Relaxed crystal structures

SrRuO3 (Imma), relaxed in r2SCAN:
{"group": "Imma", "cell": {"a": 5.53, "b": 7.805, "c": 5.623}, "sites": [["Sr", "4e", 0, 0.25, 0.5035], ["Ru", "4a", 0, 0, 0], ["O", "4e", 0, 0.25, 0.0623], ["O", "8g", 0.25, 0.9658, 0.25]]}

CaRuO3 (Cmcm), relaxed in r2SCAN:
{"group": "Cmcm", "cell": {"a": 3.132, "b": 9.772, "c": 7.289}, "sites": [["Ca", "4c", 0, 0.2499, 0.25], ["Ru", "4a", 0, 0, 0], ["O", "4c", 0, 0.929, 0.25], ["O", "8f", 0, 0.6272, 0.0514]]}
